Relaxed structures: Rh(001) on Al2O3(01−12) (corundum structure)

The metal film is strained to fit the substrate, and the learned potential PET-MAD placed it. DFT then relaxed the substrate's upper half and the film's two nearest planes, with the rest of the film rigid.

The substrate's slab alone (36 Al and 54 O atoms), relaxed in r2SCAN+rVV10:
90
Lattice="0 5.1205 0 -14.2563 0 0 0 0 27.6978" pbc="T T F"
O -13.491 1.453 5.5
O -8.739 1.453 5.5
O -3.987 1.453 5.5
O -12.646 4.013 5.5
O -7.894 4.013 5.5
O -3.142 4.013 5.5
Al -12.015 0.559 5.905
Al -7.263 0.559 5.905
Al -2.511 0.559 5.905
Al -14.122 3.12 5.905
Al -9.37 3.12 5.905
Al -4.618 3.12 5.905
O -10.951 2.035 6.42
O -6.199 2.035 6.42
O -1.447 2.035 6.42
O -10.434 4.595 6.42
O -5.682 4.595 6.42
O -0.93 4.595 6.42
Al -9.52 0.916 7.186
Al -4.768 0.916 7.186
Al -0.016 0.916 7.186
Al -11.865 3.477 7.186
Al -7.113 3.477 7.186
Al -2.361 3.477 7.186
O -12.614 0.176 7.635
O -7.862 0.176 7.635
O -3.11 0.176 7.635
O -13.524 2.736 7.635
O -8.771 2.736 7.635
O -4.019 2.736 7.635
O -10.242 1.002 8.912
O -5.49 1.002 8.912
O -0.738 1.002 8.912
O -11.143 3.562 8.912
O -6.391 3.562 8.912
O -1.639 3.562 8.912
Al -11.883 0.23 9.304
Al -7.13 0.23 9.304
Al -2.378 0.23 9.304
Al -14.255 2.791 9.304
Al -9.502 2.791 9.304
Al -4.75 2.791 9.304
O -12.8 1.672 9.998
O -8.048 1.672 9.998
O -3.296 1.672 9.998
O -13.336 4.233 9.998
O -8.584 4.233 9.998
O -3.832 4.233 9.998
Al -14.255 0.554 10.691
Al -9.502 0.554 10.691
Al -4.75 0.554 10.691
Al -11.882 3.115 10.691
Al -7.13 3.115 10.691
Al -2.378 3.115 10.691
O -10.242 2.343 11.082
O -5.49 2.343 11.082
O -0.738 2.343 11.082
O -11.143 4.903 11.082
O -6.391 4.903 11.082
O -1.639 4.903 11.082
O -13.524 0.609 12.359
O -8.772 0.609 12.359
O -4.02 0.609 12.359
O -12.613 3.169 12.359
O -7.861 3.169 12.359
O -3.109 3.169 12.359
Al -9.52 2.429 12.808
Al -4.768 2.429 12.808
Al -0.016 2.429 12.808
Al -11.865 4.989 12.808
Al -7.113 4.989 12.808
Al -2.361 4.989 12.808
O -10.951 1.31 13.573
O -6.199 1.31 13.573
O -1.447 1.31 13.573
O -10.434 3.87 13.573
O -5.682 3.87 13.573
O -0.93 3.87 13.573
Al -14.122 0.226 14.088
Al -9.37 0.226 14.088
Al -4.618 0.226 14.088
Al -12.015 2.786 14.088
Al -7.263 2.786 14.088
Al -2.511 2.786 14.088
O -13.491 1.893 14.493
O -8.739 1.893 14.493
O -3.987 1.893 14.493
O -12.646 4.453 14.493
O -7.894 4.453 14.493
O -3.142 4.453 14.493

The strained film alone (40 Rh atoms), relaxed in r2SCAN+rVV10:
40
Lattice="0 5.1205 0 -14.2563 0 0 0 0 27.6978" pbc="T T F"
Rh -13.31 0.55 16.542
Rh -10.459 0.55 16.542
Rh -7.607 0.55 16.542
Rh -4.756 0.55 16.542
Rh -1.905 0.55 16.542
Rh -13.31 3.11 16.542
Rh -10.459 3.11 16.542
Rh -7.607 3.11 16.542
Rh -4.756 3.11 16.542
Rh -1.905 3.11 16.542
Rh -11.883 1.83 18.351
Rh -9.032 1.83 18.351
Rh -6.181 1.83 18.351
Rh -3.329 1.83 18.351
Rh -0.478 1.83 18.351
Rh -11.883 4.39 18.351
Rh -9.032 4.39 18.351
Rh -6.181 4.39 18.351
Rh -3.329 4.39 18.351
Rh -0.478 4.39 18.351
Rh -13.309 0.55 20.224
Rh -10.458 0.55 20.224
Rh -7.607 0.55 20.224
Rh -4.756 0.55 20.224
Rh -1.904 0.55 20.224
Rh -13.309 3.11 20.224
Rh -10.458 3.11 20.224
Rh -7.607 3.11 20.224
Rh -4.756 3.11 20.224
Rh -1.904 3.11 20.224
Rh -11.884 1.83 22.118
Rh -9.033 1.83 22.118
Rh -6.181 1.83 22.118
Rh -3.33 1.83 22.118
Rh -0.479 1.83 22.118
Rh -11.884 4.39 22.118
Rh -9.033 4.39 22.118
Rh -6.181 4.39 22.118
Rh -3.33 4.39 22.118
Rh -0.479 4.39 22.118
